Relaxed structures from a DFT study of gaseous TaO2F; name: fluorodioxotantalum

They can include metastable forms and fragments. An ion may have rearranged or come apart. Learned potentials proposed many of the starting structures.

The neutral form of TaO2F (1 F, 2 O and 1 Ta atoms, singlet), relaxed in ωB97X-D3(BJ):
4
pbc="F F F"
Ta -0.172 -0.029 0.383
O 0.35 -1.618 -0.045
O -1.439 0.426 -0.699
F 1.262 1.221 0.361

The cation of TaO2F (1 F, 2 O and 1 Ta atoms, charge +1, doublet), relaxed in ωB97X-D3(BJ):
4
pbc="F F F"
Ta -0.113 -0.134 0.523
O 0.39 -1.425 -0.439
O -1.485 0.428 -0.563
F 1.208 1.132 0.478

The anion of TaO2F (1 F, 2 O and 1 Ta atoms, charge -1, doublet), relaxed in ωB97X-D3(BJ):
4
pbc="F F F"
Ta 0.075 -0.022 -0.311
O 0.304 -1.697 0.206
O -1.633 0.423 -0.411
F 1.255 1.296 0.516
